Relaxed structures: amorphous Sc0.5Y0.5O1.09N0.27 on 4H-SiC

The learned potential PET-MAD made the insulator by melting and quenching. DFT then relaxed each cell, the stacks only partly.

A periodic stack with two interfaces, and hydrogen caps where the channel is cut (C120H24N14O54Sc21Si120Y21), relaxed in r2SCAN:
374
Lattice="9.2284 5.328 0 -9.2284 5.328 0 0 0 46.2667" pbc="T T T"
Si -1.468 7.997 0.035
Si 1.598 8.014 0.015
Si -6.201 5.349 0.085
Si -3.044 5.338 0.409
C -3.079 1.778 0.612
C -0.002 1.768 0.591
C 3.068 1.785 0.618
C -1.507 4.424 0.594
C 1.539 4.439 0.564
C 4.617 4.39 0.584
C -4.613 4.462 0.628
C -3.037 7.118 0.642
C 0.044 7.107 0.648
C 3.128 7.112 0.591
C -1.525 9.757 0.645
C -7.699 4.446 0.67
Si 0.001 1.77 2.484
Si 3.066 1.791 2.494
Si -7.7 4.445 2.53
Si -1.523 4.431 2.55
Si 1.545 4.441 2.463
Si 4.607 4.428 2.468
Si 0.018 7.105 2.517
Si 3.091 7.095 2.48
Si 6.148 7.094 2.493
Si -1.533 9.769 2.511
Si -4.62 4.438 2.563
Si -3.073 7.119 2.558
C -1.538 0.888 3.142
C 1.538 0.888 3.142
C -6.152 3.552 3.142
C -3.076 3.552 3.142
C 0 3.552 3.142
C 3.076 3.552 3.142
C 6.152 3.552 3.142
C -4.614 6.216 3.142
C -1.538 6.216 3.142
C 1.538 6.216 3.142
C 4.614 6.216 3.142
C 0 8.88 3.142
Si -1.538 0.888 5.036
Si 1.538 0.888 5.036
Si -6.152 3.552 5.036
Si -3.076 3.552 5.036
Si 0 3.552 5.036
Si 3.076 3.552 5.036
Si 6.152 3.552 5.036
Si -4.614 6.216 5.036
Si -1.538 6.216 5.036
Si 1.538 6.216 5.036
Si 4.614 6.216 5.036
Si 0 8.88 5.036
C -3.076 1.776 5.666
C 0 1.776 5.666
C 3.076 1.776 5.666
C -7.69 4.44 5.666
C -4.614 4.44 5.666
C -1.538 4.44 5.666
C 1.538 4.44 5.666
C 4.614 4.44 5.666
C 7.69 4.44 5.666
C -3.076 7.104 5.666
C 0 7.104 5.666
C 3.076 7.104 5.666
Si -3.076 1.776 7.554
Si 0 1.776 7.554
Si 3.076 1.776 7.554
Si -7.69 4.44 7.554
Si -4.614 4.44 7.554
Si -1.538 4.44 7.554
Si 1.538 4.44 7.554
Si 4.614 4.44 7.554
Si 7.69 4.44 7.554
Si -3.076 7.104 7.554
Si 0 7.104 7.554
Si 3.076 7.104 7.554
C 0 0 8.178
C -4.614 2.664 8.178
C -1.538 2.664 8.178
C 1.538 2.664 8.178
C 4.614 2.664 8.178
C -6.152 5.328 8.178
C -3.076 5.328 8.178
C 0 5.328 8.178
C 3.076 5.328 8.178
C 6.152 5.328 8.178
C -1.538 7.992 8.178
C 1.538 7.992 8.178
Si 0 0 10.071
Si -4.614 2.664 10.071
Si -1.538 2.664 10.071
Si 1.538 2.664 10.071
Si 4.614 2.664 10.071
Si -6.152 5.328 10.071
Si -3.076 5.328 10.071
Si 0 5.328 10.071
Si 3.076 5.328 10.071
Si 6.152 5.328 10.071
Si -1.538 7.992 10.071
Si 1.538 7.992 10.071
C -3.076 1.776 10.702
C 0 1.776 10.702
C 3.076 1.776 10.702
C -7.69 4.44 10.702
C -4.614 4.44 10.702
C -1.538 4.44 10.702
C 1.538 4.44 10.702
C 4.614 4.44 10.702
C 7.69 4.44 10.702
C -3.076 7.104 10.702
C 0 7.104 10.702
C 3.076 7.104 10.702
H -3.076 1.776 11.772
H 0 1.776 11.772
H 3.076 1.776 11.772
H -7.69 4.44 11.772
H -4.614 4.44 11.772
H -1.538 4.44 11.772
H 1.538 4.44 11.772
H 4.614 4.44 11.772
H 7.69 4.44 11.772
H -3.076 7.104 11.772
H 0 7.104 11.772
H 3.076 7.104 11.772
H -3.076 1.776 15.632
H 0 1.776 15.632
H 3.076 1.776 15.632
H -7.69 4.44 15.632
H -4.614 4.44 15.632
H -1.538 4.44 15.632
H 1.538 4.44 15.632
H 4.614 4.44 15.632
H 7.69 4.44 15.632
H -3.076 7.104 15.632
H 0 7.104 15.632
H 3.076 7.104 15.632
C -3.076 1.776 16.702
C 0 1.776 16.702
C 3.076 1.776 16.702
C -7.69 4.44 16.702
C -4.614 4.44 16.702
C -1.538 4.44 16.702
C 1.538 4.44 16.702
C 4.614 4.44 16.702
C 7.69 4.44 16.702
C -3.076 7.104 16.702
C 0 7.104 16.702
C 3.076 7.104 16.702
Si 0 0 17.333
Si -4.614 2.664 17.333
Si -1.538 2.664 17.333
Si 1.538 2.664 17.333
Si 4.614 2.664 17.333
Si -6.152 5.328 17.333
Si -3.076 5.328 17.333
Si 0 5.328 17.333
Si 3.076 5.328 17.333
Si 6.152 5.328 17.333
Si -1.538 7.992 17.333
Si 1.538 7.992 17.333
C 0 0 19.227
C -4.614 2.664 19.227
C -1.538 2.664 19.227
C 1.538 2.664 19.227
C 4.614 2.664 19.227
C -6.152 5.328 19.227
C -3.076 5.328 19.227
C 0 5.328 19.227
C 3.076 5.328 19.227
C 6.152 5.328 19.227
C -1.538 7.992 19.227
C 1.538 7.992 19.227
Si -3.076 1.776 19.85
Si 0 1.776 19.85
Si 3.076 1.776 19.85
Si -7.69 4.44 19.85
Si -4.614 4.44 19.85
Si -1.538 4.44 19.85
Si 1.538 4.44 19.85
Si 4.614 4.44 19.85
Si 7.69 4.44 19.85
Si -3.076 7.104 19.85
Si 0 7.104 19.85
Si 3.076 7.104 19.85
C -3.076 1.776 21.738
C 0 1.776 21.738
C 3.076 1.776 21.738
C -7.69 4.44 21.738
C -4.614 4.44 21.738
C -1.538 4.44 21.738
C 1.538 4.44 21.738
C 4.614 4.44 21.738
C 7.69 4.44 21.738
C -3.076 7.104 21.738
C 0 7.104 21.738
C 3.076 7.104 21.738
Si -1.538 0.888 22.369
Si 1.538 0.888 22.369
Si -6.152 3.552 22.369
Si -3.076 3.552 22.369
Si 0 3.552 22.369
Si 3.076 3.552 22.369
Si 6.152 3.552 22.369
Si -4.614 6.216 22.369
Si -1.538 6.216 22.369
Si 1.538 6.216 22.369
Si 4.614 6.216 22.369
Si 0 8.88 22.369
C -1.538 0.888 24.262
C 1.538 0.888 24.262
C -6.152 3.552 24.262
C -3.076 3.552 24.262
C 0 3.552 24.262
C 3.076 3.552 24.262
C 6.152 3.552 24.262
C -4.614 6.216 24.262
C -1.538 6.216 24.262
C 1.538 6.216 24.262
C 4.614 6.216 24.262
C 0 8.88 24.262
Si -3.063 1.776 24.847
Si -4.614 4.453 24.843
Si 0.001 1.783 24.898
Si 3.063 1.774 24.879
Si -1.533 4.445 24.92
Si 1.532 4.436 24.92
Si 4.611 4.434 24.887
Si -3.069 7.094 24.905
Si -0.008 7.106 24.945
Si 3.064 7.102 24.884
Si -1.539 9.76 24.894
Si 1.527 9.76 24.903
C 3.044 1.762 26.741
C -4.634 4.455 26.733
C -3.068 1.778 26.774
C -0.021 1.782 26.77
C -1.552 4.439 26.81
C 1.514 4.438 26.814
C 4.605 4.434 26.765
C 7.682 4.439 26.77
C -3.09 7.076 26.777
C 1.514 9.745 26.777
C -0.026 7.1 26.865
C 3.051 7.095 26.892
Si -4.615 2.683 27.015
Si 6.152 5.312 27.348
Si -4.637 7.957 27.312
Si -0.003 0.009 27.383
Si 1.517 2.639 27.43
Si -6.193 5.319 27.356
Si -1.523 2.685 27.451
Si -3.097 5.301 27.511
Si -0.034 5.318 27.487
Si 3.064 5.269 27.492
Si -1.596 7.996 27.465
Si 1.471 8.017 27.596
O 4.527 2.646 28.934
O 0.041 0.061 29.002
O -6.159 5.303 28.973
O 6.159 5.398 28.999
O -1.563 2.64 29.084
O 1.506 2.643 29.06
O -1.712 8.082 29.081
N -3.249 5.173 29.174
O -0.049 5.229 29.162
N 3.113 5.234 29.208
N 1.514 8.058 29.309
Sc 1.533 4.27 30.114
Sc 4.855 4.29 30.054
Y 3.54 7.386 30.134
Y -4.732 6.326 30.342
Sc -7.609 4.765 30.377
Y 7.729 6.162 30.408
Y -1.802 4.461 30.633
Y -0.367 7.815 30.67
O 4.581 5.815 31.382
O 3.002 8.848 31.528
O -6.627 6.136 31.563
O -4.14 8.235 31.613
N -0.076 10.266 31.663
O -1.515 2.501 31.965
N -0.967 6.128 32.017
O 1.79 3.839 32.071
O -3.716 4.863 32.207
Y 0.727 1.546 32.729
Y 3.852 4.534 32.986
Sc -5.774 4.89 33.004
Y -2.952 6.941 33.248
Y -2.893 3.178 33.652
Y 0.146 5.575 33.987
O 5.307 6.422 34.05
O -6.913 6.327 34.103
O 2.696 8.856 34.326
O 5.127 3.386 34.408
O 2.501 5.54 34.472
O -1.078 3.76 34.618
O -4.338 5.806 34.617
O -1.287 7.247 34.601
O -0.369 0.733 34.833
Y 6.786 5.037 34.949
Sc 3.621 7.249 34.976
Sc -5.595 7.252 35.29
Y -7.763 4.786 35.589
O -4.106 3.182 35.813
Sc -0.519 2.399 36.019
O 1.411 2.966 36.037
O 0.447 5.883 36.31
Sc 2.225 4.83 36.534
Sc -1.059 7.28 36.549
O -2.314 1.362 36.559
O 0.558 8.576 36.743
Sc -4.314 4.953 36.81
O -2.126 9.232 36.833
N -6.178 5.869 36.859
O 3.341 6.692 36.897
O 3.698 3.308 37.019
O -2.959 6.468 37.117
Sc 5.165 7.298 37.601
Sc -3.698 8.246 37.725
Sc 2.135 2.078 37.81
Sc 7.709 5.477 38.03
Sc 1.39 7.154 37.972
O -0.019 1.769 38.078
O 1.878 5.152 38.541
O -4.329 3.673 38.59
O 5.774 5.587 38.801
O -0.454 7.129 38.917
O 1.876 8.475 39.333
N -3.581 7.79 39.65
O 2.319 2.465 39.805
O 8.194 4.85 39.812
Y -1.919 6.24 40.186
Y 0.126 2.697 40.274
Sc 0.084 8.671 40.367
Sc 6.231 4.451 40.473
Y 2.874 5.058 40.477
Y -5.749 3.629 40.563
Sc -5.176 7.403 40.789
O -1.157 4.255 41.062
O 3.661 6.957 41.296
N -1.352 7.773 41.706
N 4.421 3.873 41.773
O 1.541 4.258 41.922
O 1.325 9.071 41.941
N -5.358 5.614 41.968
O 6.536 5.662 42.048
O 0.009 1.626 42.141
Y -7.621 5.62 43.078
Y -0.112 3.747 43.221
Y 4.605 6.448 43.267
Y 0.269 7.376 43.327
Y -2.938 8.748 43.295
Sc -1.482 0.903 43.517
Sc 3.047 3.579 43.466
Sc -4.541 5.54 43.764
N 1.508 2.591 44.411
N 3.165 5.306 44.455
N -4.509 7.582 44.453
O -1.555 2.662 44.581
O -4.458 2.949 44.56
N 6.234 5.313 44.557
O -0.107 5.458 44.585
O -0.016 10.6 44.597
O -6.204 5.26 44.717
O -1.41 7.943 44.67
O 1.63 8.134 44.686
Si 1.531 2.652 46.115
Si 3.101 5.321 46.147
Si -1.548 2.624 46.243
Si -4.577 2.695 46.186
Si 6.153 5.298 46.237
Si 0.037 5.368 46.232
Si -4.61 7.92 46.16
Si -0.003 10.635 46.262

A periodic stack with two interfaces, and hydrogen caps where the channel is cut (C120H24N14O54Sc21Si120Y21), relaxed in r2SCAN:
374
Lattice="9.2284 5.328 0 -9.2284 5.328 0 0 0 47.3173" pbc="T T T"
Si -3.12 5.346 0.019
Si -1.549 7.984 0.022
Si 4.611 2.7 0.141
Si 3.086 5.307 0.055
Si -0.005 10.637 0.36
C -4.649 4.429 0.538
C -3.072 1.791 0.59
C -0.003 1.786 0.574
C 3.059 1.78 0.619
C 1.519 4.429 0.611
C 7.674 4.434 0.637
C -1.548 4.467 0.602
C -0.012 7.115 0.635
C 3.063 7.101 0.586
C 1.541 9.746 0.596
C 4.646 4.48 0.671
C -3.08 7.108 0.666
Si -3.085 1.783 2.48
Si 0.001 1.783 2.54
Si 3.073 1.774 2.499
Si -4.622 4.436 2.457
Si -1.546 4.446 2.499
Si 1.537 4.436 2.5
Si 4.621 4.457 2.528
Si -3.074 7.097 2.535
Si 0 7.1 2.51
Si 3.076 7.104 2.483
Si 1.547 9.756 2.53
Si 7.681 4.435 2.553
C -1.538 0.888 3.142
C 1.538 0.888 3.142
C -6.152 3.552 3.142
C -3.076 3.552 3.142
C 0 3.552 3.142
C 3.076 3.552 3.142
C 6.152 3.552 3.142
C -4.614 6.216 3.142
C -1.538 6.216 3.142
C 1.538 6.216 3.142
C 4.614 6.216 3.142
C 0 8.88 3.142
Si -1.538 0.888 5.036
Si 1.538 0.888 5.036
Si -6.152 3.552 5.036
Si -3.076 3.552 5.036
Si 0 3.552 5.036
Si 3.076 3.552 5.036
Si 6.152 3.552 5.036
Si -4.614 6.216 5.036
Si -1.538 6.216 5.036
Si 1.538 6.216 5.036
Si 4.614 6.216 5.036
Si 0 8.88 5.036
C -3.076 1.776 5.666
C 0 1.776 5.666
C 3.076 1.776 5.666
C -7.69 4.44 5.666
C -4.614 4.44 5.666
C -1.538 4.44 5.666
C 1.538 4.44 5.666
C 4.614 4.44 5.666
C 7.69 4.44 5.666
C -3.076 7.104 5.666
C 0 7.104 5.666
C 3.076 7.104 5.666
Si -3.076 1.776 7.554
Si 0 1.776 7.554
Si 3.076 1.776 7.554
Si -7.69 4.44 7.554
Si -4.614 4.44 7.554
Si -1.538 4.44 7.554
Si 1.538 4.44 7.554
Si 4.614 4.44 7.554
Si 7.69 4.44 7.554
Si -3.076 7.104 7.554
Si 0 7.104 7.554
Si 3.076 7.104 7.554
C 0 0 8.178
C -4.614 2.664 8.178
C -1.538 2.664 8.178
C 1.538 2.664 8.178
C 4.614 2.664 8.178
C -6.152 5.328 8.178
C -3.076 5.328 8.178
C 0 5.328 8.178
C 3.076 5.328 8.178
C 6.152 5.328 8.178
C -1.538 7.992 8.178
C 1.538 7.992 8.178
Si 0 0 10.071
Si -4.614 2.664 10.071
Si -1.538 2.664 10.071
Si 1.538 2.664 10.071
Si 4.614 2.664 10.071
Si -6.152 5.328 10.071
Si -3.076 5.328 10.071
Si 0 5.328 10.071
Si 3.076 5.328 10.071
Si 6.152 5.328 10.071
Si -1.538 7.992 10.071
Si 1.538 7.992 10.071
C -3.076 1.776 10.702
C 0 1.776 10.702
C 3.076 1.776 10.702
C -7.69 4.44 10.702
C -4.614 4.44 10.702
C -1.538 4.44 10.702
C 1.538 4.44 10.702
C 4.614 4.44 10.702
C 7.69 4.44 10.702
C -3.076 7.104 10.702
C 0 7.104 10.702
C 3.076 7.104 10.702
H -3.076 1.776 11.772
H 0 1.776 11.772
H 3.076 1.776 11.772
H -7.69 4.44 11.772
H -4.614 4.44 11.772
H -1.538 4.44 11.772
H 1.538 4.44 11.772
H 4.614 4.44 11.772
H 7.69 4.44 11.772
H -3.076 7.104 11.772
H 0 7.104 11.772
H 3.076 7.104 11.772
H -3.076 1.776 15.632
H 0 1.776 15.632
H 3.076 1.776 15.632
H -7.69 4.44 15.632
H -4.614 4.44 15.632
H -1.538 4.44 15.632
H 1.538 4.44 15.632
H 4.614 4.44 15.632
H 7.69 4.44 15.632
H -3.076 7.104 15.632
H 0 7.104 15.632
H 3.076 7.104 15.632
C -3.076 1.776 16.702
C 0 1.776 16.702
C 3.076 1.776 16.702
C -7.69 4.44 16.702
C -4.614 4.44 16.702
C -1.538 4.44 16.702
C 1.538 4.44 16.702
C 4.614 4.44 16.702
C 7.69 4.44 16.702
C -3.076 7.104 16.702
C 0 7.104 16.702
C 3.076 7.104 16.702
Si 0 0 17.333
Si -4.614 2.664 17.333
Si -1.538 2.664 17.333
Si 1.538 2.664 17.333
Si 4.614 2.664 17.333
Si -6.152 5.328 17.333
Si -3.076 5.328 17.333
Si 0 5.328 17.333
Si 3.076 5.328 17.333
Si 6.152 5.328 17.333
Si -1.538 7.992 17.333
Si 1.538 7.992 17.333
C 0 0 19.227
C -4.614 2.664 19.227
C -1.538 2.664 19.227
C 1.538 2.664 19.227
C 4.614 2.664 19.227
C -6.152 5.328 19.227
C -3.076 5.328 19.227
C 0 5.328 19.227
C 3.076 5.328 19.227
C 6.152 5.328 19.227
C -1.538 7.992 19.227
C 1.538 7.992 19.227
Si -3.076 1.776 19.85
Si 0 1.776 19.85
Si 3.076 1.776 19.85
Si -7.69 4.44 19.85
Si -4.614 4.44 19.85
Si -1.538 4.44 19.85
Si 1.538 4.44 19.85
Si 4.614 4.44 19.85
Si 7.69 4.44 19.85
Si -3.076 7.104 19.85
Si 0 7.104 19.85
Si 3.076 7.104 19.85
C -3.076 1.776 21.738
C 0 1.776 21.738
C 3.076 1.776 21.738
C -7.69 4.44 21.738
C -4.614 4.44 21.738
C -1.538 4.44 21.738
C 1.538 4.44 21.738
C 4.614 4.44 21.738
C 7.69 4.44 21.738
C -3.076 7.104 21.738
C 0 7.104 21.738
C 3.076 7.104 21.738
Si -1.538 0.888 22.369
Si 1.538 0.888 22.369
Si -6.152 3.552 22.369
Si -3.076 3.552 22.369
Si 0 3.552 22.369
Si 3.076 3.552 22.369
Si 6.152 3.552 22.369
Si -4.614 6.216 22.369
Si -1.538 6.216 22.369
Si 1.538 6.216 22.369
Si 4.614 6.216 22.369
Si 0 8.88 22.369
C -1.538 0.888 24.262
C 1.538 0.888 24.262
C -6.152 3.552 24.262
C -3.076 3.552 24.262
C 0 3.552 24.262
C 3.076 3.552 24.262
C 6.152 3.552 24.262
C -4.614 6.216 24.262
C -1.538 6.216 24.262
C 1.538 6.216 24.262
C 4.614 6.216 24.262
C 0 8.88 24.262
Si 0.004 1.781 24.91
Si -4.611 4.447 24.897
Si -1.53 4.434 24.896
Si 1.539 4.438 24.894
Si 4.614 4.435 24.897
Si -6.147 7.102 24.898
Si -3.072 7.104 24.889
Si 0.001 7.098 24.892
Si 3.077 7.101 24.891
Si 6.147 7.098 24.907
Si -1.539 9.766 24.896
Si 1.534 9.765 24.89
C 0.017 1.79 26.803
C -1.509 4.423 26.776
C 1.56 4.434 26.779
C 4.617 4.415 26.794
C -4.602 4.467 26.796
C -6.127 7.093 26.794
C -3.048 7.099 26.768
C 0.014 7.084 26.789
C 3.078 7.098 26.778
C 6.129 7.083 26.803
C -1.538 9.756 26.793
C 1.524 9.754 26.776
Si -0.017 0.02 27.415
Si -4.641 2.696 27.407
Si 1.583 2.662 27.423
Si -6.179 5.318 27.387
Si -3.014 5.324 27.389
Si 0.029 5.303 27.405
Si 3.091 5.321 27.407
Si 6.147 5.292 27.405
Si -4.574 7.964 27.425
Si -1.513 7.974 27.4
Si 1.547 7.974 27.388
Si -1.554 2.647 27.466
O -4.705 2.789 29.034
O -6.312 5.275 29.044
O 9.19 5.341 29.037
O -2.866 5.396 29.026
N -1.668 2.613 29.148
O 1.725 2.741 29.064
O 6.109 5.222 29.088
O 0.092 5.304 29.08
O 3.09 5.319 29.059
O -4.48 7.94 29.082
O -1.487 7.913 29.059
O 1.561 7.967 29.055
Sc 5.953 7.111 29.916
Sc 1.321 9.736 30.051
Y 0.022 3.248 30.343
Sc -1.343 6.181 30.308
Y -4.578 5.577 30.358
Sc 1.977 6.401 30.395
Sc -2.595 8.991 30.389
Y 3.347 3.539 30.518
O -2.885 7.022 31.254
O 1.641 4.59 31.449
O 0.223 7 31.479
O -1.133 9.642 31.602
O 3.522 6.644 31.707
O -5.55 7.035 31.729
O -1.254 4.546 31.826
O -2.665 1.588 31.858
O 0.614 1.825 31.909
O -4.279 4.163 31.936
O 5.177 3.983 31.959
N -7.371 4.327 32.028
Sc -0.898 0.784 32.481
Sc -2.755 3.362 32.819
Sc 0.038 8.56 32.939
Sc -3.729 7.534 32.975
Y 3.266 8.292 33.005
Y 0.374 5.412 33.068
Y -7.022 6.25 33.072
Y 5.007 5.764 33.322
O -1.735 7.499 33.868
O 1.363 7.322 34.044
O 0.159 10.448 34.026
O -4.087 2.603 34.125
O -1.334 2.112 34.167
O -5.138 6.802 34.431
O 3.554 5.312 34.845
O 6.418 5.005 34.911
N -0.042 4.959 35.328
Sc 8.142 5.833 35.375
Y -1.542 3.473 35.889
Y -1.45 6.877 35.942
Y 1.771 5.978 35.979
O -2.859 5.121 36.17
Y 4.924 4.395 36.38
Y -4.673 6.206 36.463
N -0.729 1.645 37.101
N -3.311 7.806 37.084
O 0.464 7.402 37.181
O 2.655 4.339 37.403
O -6.423 6.446 37.89
Y 1.267 2.603 38.131
N 5.673 5.119 38.437
Sc 7.666 5.848 38.664
Sc 0.806 8.075 39.011
Sc -2.967 8.533 39.013
Y 3.462 4.912 39.308
N -0.98 9.169 39.55
O -0.292 1.382 39.983
Y -5.955 6.011 39.978
N 2.222 6.732 39.982
O 4.677 2.784 40.245
N 1.89 3.451 40.227
O 1.853 9.57 40.181
N -4.469 4.557 40.446
Sc 3.393 8.37 40.876
Y 0.053 10.214 41.329
Sc 0.259 2.636 41.407
O -0.484 4.511 41.416
Sc 1.344 5.467 41.529
Y -2.582 5.08 41.618
Sc 3.355 2.961 41.802
O 1.952 1.296 42.094
O 3.441 8.236 42.81
O -0.675 1.459 42.89
N 2.833 4.611 42.883
O 0.96 6.736 42.99
N -2.805 3.78 43.289
O -1.837 6.505 43.402
O -4.81 7.541 43.375
O 0.159 9.536 43.428
Y 1.168 0.73 44.152
Y -2.583 1.706 44.188
Y 2.799 6.678 44.209
Sc -0.148 7.741 44.229
Y -4.86 4.254 44.253
Sc -1.514 4.705 44.542
Sc 3.176 3.475 44.639
Sc -3.253 7.308 44.586
N 4.615 7.789 45.442
N -6.411 5.365 45.475
O 1.548 2.633 45.584
O 6.385 5.386 45.631
O 1.417 7.872 45.623
O -1.451 2.828 45.657
O -3.133 5.467 45.65
O -0.012 5.471 45.657
O -1.628 8.021 45.703
O 4.662 2.808 45.846
O 3.115 5.135 45.75
Si -6.19 5.351 47.14
Si 4.605 7.947 47.137
Si 1.554 2.668 47.25
Si 6.172 5.361 47.234
Si -1.56 2.701 47.296
Si 0.007 5.361 47.28
Si 1.514 7.956 47.259
